Relaxed structures from a DFT study of CF3COOH adsorbed on Si(100)-(2×1), with one Cl on each dimer atom

They can include metastable forms and reference structures, such as a clean host or a free molecule. Learned potentials proposed many of the starting structures, and made any amorphous part.

A slab (C2Cl8F3H17O2Si56), relaxed in r2SCAN+rVV10 with the first 32 atoms held:
88
Lattice="10.8715 0 0 0 10.8715 0 0 0 32" pbc="T T F"
H 0.805 0.805 5.004
H 6.24 0.804 5
H 1.913 1.913 5.004
H 7.35 1.914 5
H 3.523 3.523 5.004
H 8.958 3.522 5
H 4.63 4.63 5.004
H 10.068 4.632 5
H 0.804 6.24 5
H 6.241 6.241 5.004
H 7.348 7.348 5.004
H 1.914 7.35 5
H 3.522 8.958 5
H 8.959 8.959 5.004
H 4.632 10.068 5
H 10.066 10.066 5.004
Si 0 0 5.927
Si 5.436 0 5.927
Si 2.718 2.718 5.927
Si 8.154 2.718 5.927
Si 0 5.436 5.927
Si 5.436 5.436 5.927
Si 2.718 8.154 5.927
Si 8.154 8.154 5.927
Si 4.077 1.359 7.286
Si 9.513 1.359 7.286
Si 1.359 4.077 7.286
Si 6.795 4.077 7.286
Si 4.077 6.795 7.286
Si 9.513 6.795 7.286
Si 1.359 9.513 7.286
Si 6.795 9.513 7.286
Si 8.132 0.022 8.643
Si 5.457 2.696 8.642
Si 10.85 2.74 8.643
Si 8.176 5.414 8.642
Si 2.696 5.458 8.643
Si 0.022 8.132 8.642
Si 5.414 8.176 8.643
Si 2.739 10.85 8.643
Si 1.36 1.36 9.923
Si 4.076 4.076 9.922
Si 6.795 6.794 9.921
Si 9.514 9.513 9.922
Si 6.794 1.36 10.077
Si 9.513 4.077 10.078
Si 1.358 6.795 10.077
Si 4.077 9.513 10.077
Si 0.001 0 11.245
Si 2.718 2.718 11.247
Si 5.436 5.434 11.242
Si 8.155 8.153 11.242
Si 5.434 0.003 11.473
Si 8.152 2.72 11.474
Si 0.001 5.435 11.476
Si 2.718 8.153 11.473
Si 9.58 1.298 12.723
Si 4.011 1.426 12.729
Si 1.426 4.012 12.728
Si 6.727 4.144 12.727
Si 4.141 6.726 12.719
Si 9.444 6.858 12.726
Si 6.858 9.446 12.719
Si 1.298 9.581 12.726
Si 2.216 0.505 13.945
Si 0.504 2.216 13.941
Si 4.934 3.221 13.945
Si 3.223 4.933 13.942
Si 7.648 5.94 13.944
Si 5.935 7.65 13.93
Si 10.368 8.659 13.93
Si 8.659 10.367 13.924
Cl 5.404 8.175 15.849
Cl 2.709 0.01 15.878
Cl 5.436 2.721 15.875
Cl 10.869 2.71 15.873
Cl 2.727 5.439 15.874
Cl 8.142 5.453 15.876
Cl 10.85 8.18 15.88
Cl 8.157 10.852 15.872
H 8.637 8.966 17.591
O 8.266 8.215 18.085
F 6.419 6.333 18.627
C 7.127 8.611 18.648
O 6.648 9.707 18.616
C 6.479 7.426 19.4
F 5.248 7.74 19.783
F 7.204 7.128 20.487

A slab (C2Cl8F3H17O2Si56), relaxed in r2SCAN+rVV10 with the first 32 atoms held:
88
Lattice="10.8715 0 0 0 10.8715 0 0 0 32" pbc="T T F"
H 0.805 0.805 5.004
H 6.24 0.804 5
H 1.913 1.913 5.004
H 7.35 1.914 5
H 3.523 3.523 5.004
H 8.958 3.522 5
H 4.63 4.63 5.004
H 10.068 4.632 5
H 0.804 6.24 5
H 6.241 6.241 5.004
H 7.348 7.348 5.004
H 1.914 7.35 5
H 3.522 8.958 5
H 8.959 8.959 5.004
H 4.632 10.068 5
H 10.066 10.066 5.004
Si 0 0 5.927
Si 5.436 0 5.927
Si 2.718 2.718 5.927
Si 8.154 2.718 5.927
Si 0 5.436 5.927
Si 5.436 5.436 5.927
Si 2.718 8.154 5.927
Si 8.154 8.154 5.927
Si 4.077 1.359 7.286
Si 9.513 1.359 7.286
Si 1.359 4.077 7.286
Si 6.795 4.077 7.286
Si 4.077 6.795 7.286
Si 9.513 6.795 7.286
Si 1.359 9.513 7.286
Si 6.795 9.513 7.286
Si 8.132 0.022 8.643
Si 5.458 2.696 8.643
Si 10.85 2.74 8.642
Si 8.176 5.415 8.643
Si 2.696 5.458 8.642
Si 0.022 8.133 8.643
Si 5.414 8.176 8.642
Si 2.74 10.85 8.643
Si 1.358 1.359 9.922
Si 4.077 4.078 9.921
Si 6.796 6.797 9.921
Si 9.512 9.513 9.923
Si 6.795 1.359 10.077
Si 9.513 4.077 10.077
Si 1.359 6.795 10.077
Si 4.077 9.512 10.077
Si 0 0 11.245
Si 2.719 2.718 11.243
Si 5.437 5.438 11.241
Si 8.154 8.154 11.246
Si 8.155 2.718 11.473
Si 10.87 5.438 11.475
Si 2.717 8.154 11.474
Si 5.437 10.87 11.474
Si 9.576 1.292 12.726
Si 4.009 1.421 12.722
Si 1.422 4.009 12.723
Si 6.732 4.146 12.72
Si 4.146 6.732 12.724
Si 9.446 6.861 12.728
Si 6.86 9.447 12.728
Si 1.292 9.578 12.725
Si 2.217 0.499 13.942
Si 0.505 2.21 13.935
Si 4.94 3.215 13.93
Si 3.228 4.925 13.925
Si 7.65 5.939 13.943
Si 5.939 7.651 13.945
Si 10.368 8.657 13.941
Si 8.656 10.368 13.944
Cl 2.723 0.002 15.868
Cl 0.002 2.721 15.869
Cl 5.462 2.718 15.856
Cl 8.142 5.439 15.875
Cl 2.739 5.46 15.87
Cl 5.441 8.148 15.876
Cl 10.868 8.161 15.874
Cl 8.16 10.865 15.876
H 2.491 3.596 17.441
O 2.65 2.779 17.945
F 4.651 0.82 18.529
C 3.71 2.976 18.726
O 4.326 3.991 18.865
C 4.089 1.652 19.427
F 3.017 1.041 19.942
F 4.964 1.871 20.398

A slab (C2Cl8F3H17O2Si56), relaxed in r2SCAN+rVV10 with the first 32 atoms held:
88
Lattice="10.8715 0 0 0 10.8715 0 0 0 32" pbc="T T F"
H 0.805 0.805 5.004
H 6.24 0.804 5
H 1.913 1.913 5.004
H 7.35 1.914 5
H 3.523 3.523 5.004
H 8.958 3.522 5
H 4.63 4.63 5.004
H 10.068 4.632 5
H 0.804 6.24 5
H 6.241 6.241 5.004
H 7.348 7.348 5.004
H 1.914 7.35 5
H 3.522 8.958 5
H 8.959 8.959 5.004
H 4.632 10.068 5
H 10.066 10.066 5.004
Si 0 0 5.927
Si 5.436 0 5.927
Si 2.718 2.718 5.927
Si 8.154 2.718 5.927
Si 0 5.436 5.927
Si 5.436 5.436 5.927
Si 2.718 8.154 5.927
Si 8.154 8.154 5.927
Si 4.077 1.359 7.286
Si 9.513 1.359 7.286
Si 1.359 4.077 7.286
Si 6.795 4.077 7.286
Si 4.077 6.795 7.286
Si 9.513 6.795 7.286
Si 1.359 9.513 7.286
Si 6.795 9.513 7.286
Si 8.132 0.022 8.643
Si 5.458 2.696 8.642
Si 10.85 2.74 8.643
Si 8.176 5.414 8.642
Si 2.696 5.458 8.643
Si 0.022 8.133 8.642
Si 5.414 8.175 8.643
Si 2.739 10.85 8.643
Si 1.358 1.358 9.923
Si 4.077 4.076 9.921
Si 6.796 6.795 9.921
Si 9.514 9.513 9.922
Si 6.795 1.36 10.077
Si 9.512 4.077 10.078
Si 1.358 6.795 10.077
Si 4.076 9.513 10.077
Si -0.001 -0.001 11.247
Si 2.718 2.717 11.244
Si 5.437 5.434 11.242
Si 8.155 8.153 11.243
Si 5.436 0 11.473
Si 8.154 2.717 11.476
Si 10.869 5.437 11.474
Si 2.715 8.156 11.473
Si 9.577 1.292 12.728
Si 4.008 1.419 12.725
Si 1.419 4.008 12.723
Si 6.732 4.145 12.726
Si 4.143 6.731 12.718
Si 9.446 6.862 12.727
Si 6.863 9.448 12.721
Si 1.292 9.578 12.728
Si 2.213 0.501 13.945
Si 0.502 2.213 13.942
Si 4.931 3.221 13.928
Si 3.223 4.93 13.922
Si 7.649 5.942 13.944
Si 5.938 7.654 13.931
Si 10.368 8.655 13.945
Si 8.656 10.366 13.943
Cl 2.708 0.007 15.878
Cl 0.008 2.718 15.874
Cl 5.409 2.737 15.878
Cl 2.735 5.432 15.87
Cl 8.135 5.449 15.878
Cl 5.412 8.175 15.852
Cl 10.869 8.154 15.875
Cl 8.151 10.862 15.874
H 4.623 4.944 17.549
O 5.367 5.295 18.07
O 3.874 6.903 18.63
F 7.202 7.232 18.634
C 4.967 6.417 18.664
C 6.15 7.037 19.442
F 5.798 8.204 19.965
F 6.531 6.219 20.432

A slab (C2Cl8F3H17O2Si56), relaxed in r2SCAN+rVV10 with the first 32 atoms held:
88
Lattice="10.8715 0 0 0 10.8715 0 0 0 32" pbc="T T F"
H 0.805 0.805 5.004
H 6.24 0.804 5
H 1.913 1.913 5.004
H 7.35 1.914 5
H 3.523 3.523 5.004
H 8.958 3.522 5
H 4.63 4.63 5.004
H 10.068 4.632 5
H 0.804 6.24 5
H 6.241 6.241 5.004
H 7.348 7.348 5.004
H 1.914 7.35 5
H 3.522 8.958 5
H 8.959 8.959 5.004
H 4.632 10.068 5
H 10.066 10.066 5.004
Si 0 0 5.927
Si 5.436 0 5.927
Si 2.718 2.718 5.927
Si 8.154 2.718 5.927
Si 0 5.436 5.927
Si 5.436 5.436 5.927
Si 2.718 8.154 5.927
Si 8.154 8.154 5.927
Si 4.077 1.359 7.286
Si 9.513 1.359 7.286
Si 1.359 4.077 7.286
Si 6.795 4.077 7.286
Si 4.077 6.795 7.286
Si 9.513 6.795 7.286
Si 1.359 9.513 7.286
Si 6.795 9.513 7.286
Si 8.132 0.023 8.643
Si 5.457 2.697 8.643
Si 10.85 2.74 8.642
Si 8.175 5.415 8.643
Si 2.696 5.457 8.643
Si 0.022 8.133 8.643
Si 5.414 8.176 8.642
Si 2.74 10.85 8.643
Si 1.359 1.361 9.921
Si 4.078 4.078 9.923
Si 6.793 6.794 9.922
Si 9.512 9.513 9.921
Si 6.795 1.36 10.078
Si 9.512 4.077 10.077
Si 1.359 6.795 10.077
Si 4.077 9.513 10.077
Si -0.001 0.002 11.242
Si 2.718 2.719 11.245
Si 5.436 5.437 11.247
Si 8.152 8.154 11.242
Si 5.437 -0.001 11.474
Si 8.152 2.72 11.475
Si -0.001 5.437 11.472
Si 2.72 8.153 11.473
Si 9.575 1.292 12.724
Si 4.016 1.427 12.725
Si 1.427 4.017 12.724
Si 6.73 4.145 12.728
Si 4.144 6.73 12.728
Si 9.444 6.86 12.721
Si 6.861 9.446 12.725
Si 1.291 9.576 12.719
Si 2.21 0.507 13.923
Si 0.502 2.218 13.928
Si 4.933 3.224 13.942
Si 3.222 4.935 13.944
Si 7.651 5.942 13.943
Si 5.939 7.653 13.944
Si 10.367 8.655 13.931
Si 8.655 10.368 13.941
Cl 2.7 0.008 15.874
Cl 0.022 2.702 15.876
Cl 5.427 2.721 15.875
Cl 2.725 5.431 15.877
Cl 8.155 5.447 15.874
Cl 0.019 8.139 15.854
Cl 5.44 8.155 15.874
Cl 8.162 10.866 15.871
H 0.813 0.399 17.496
O 0.044 0.142 18.035
F 8.996 9.089 18.634
O 1.399 9.322 18.686
C 0.351 9.898 18.692
C 9.986 9.411 19.482
F 10.288 8.34 20.203
F 9.537 10.369 20.301

A slab (C2Cl8F3H17O2Si56), relaxed in r2SCAN+rVV10 with the first 32 atoms held:
88
Lattice="10.8715 0 0 0 10.8715 0 0 0 32" pbc="T T F"
H 0.805 0.805 5.004
H 6.24 0.804 5
H 1.913 1.913 5.004
H 7.35 1.914 5
H 3.523 3.523 5.004
H 8.958 3.522 5
H 4.63 4.63 5.004
H 10.068 4.632 5
H 0.804 6.24 5
H 6.241 6.241 5.004
H 7.348 7.348 5.004
H 1.914 7.35 5
H 3.522 8.958 5
H 8.959 8.959 5.004
H 4.632 10.068 5
H 10.066 10.066 5.004
Si 0 0 5.927
Si 5.436 0 5.927
Si 2.718 2.718 5.927
Si 8.154 2.718 5.927
Si 0 5.436 5.927
Si 5.436 5.436 5.927
Si 2.718 8.154 5.927
Si 8.154 8.154 5.927
Si 4.077 1.359 7.286
Si 9.513 1.359 7.286
Si 1.359 4.077 7.286
Si 6.795 4.077 7.286
Si 4.077 6.795 7.286
Si 9.513 6.795 7.286
Si 1.359 9.513 7.286
Si 6.795 9.513 7.286
Si 8.13 0.025 8.642
Si 5.463 2.696 8.648
Si 10.849 2.74 8.64
Si 2.701 5.456 8.639
Si 0.017 8.133 8.642
Si 5.433 8.152 8.643
Si 2.734 10.867 8.63
Si 8.163 5.416 8.658
Si 1.353 1.366 9.928
Si 4.087 4.085 9.926
Si 9.502 9.512 9.921
Si 6.778 6.77 9.983
Si 4.103 9.534 10.013
Si 6.804 1.364 10.087
Si 9.507 4.067 10.074
Si 1.358 6.788 10.063
Si 10.846 0.016 11.24
Si 2.736 2.723 11.236
Si 5.384 5.419 11.335
Si 8.166 8.15 11.267
Si 2.723 8.217 11.373
Si 8.153 2.725 11.5
Si 0.011 5.407 11.461
Si 5.458 10.837 11.454
Si 3.991 1.362 12.664
Si 1.442 3.985 12.717
Si 9.473 6.834 12.721
Si 4.099 6.875 12.696
Si 1.3 9.577 12.657
Si 9.567 1.281 12.766
Si 6.722 4.123 12.799
Si 6.886 9.446 12.765
Si 2.223 0.449 13.918
Si 0.521 2.174 13.94
Si 10.433 8.637 13.902
Si 5.344 2.669 14.048
Si 2.837 5.394 13.984
Si 7.679 5.952 13.957
Si 5.942 7.655 13.962
Si 8.725 10.296 13.971
O 4.175 4.85 14.795
Cl 6.514 1.384 15.107
O 3.004 2.941 15.442
C 4.253 3.555 15.364
Cl 1.54 5.917 15.477
Cl 2.828 10.696 15.783
Cl 10.826 2.613 15.886
Cl 8.403 5.606 15.854
Cl 5.435 8.08 15.911
Cl 0.081 8.495 15.887
Cl 8.506 10.401 16.029
H 2.483 3.304 16.178
C 4.788 3.72 16.792
F 5.989 4.292 16.809
F 4.857 2.545 17.421
F 3.94 4.503 17.494
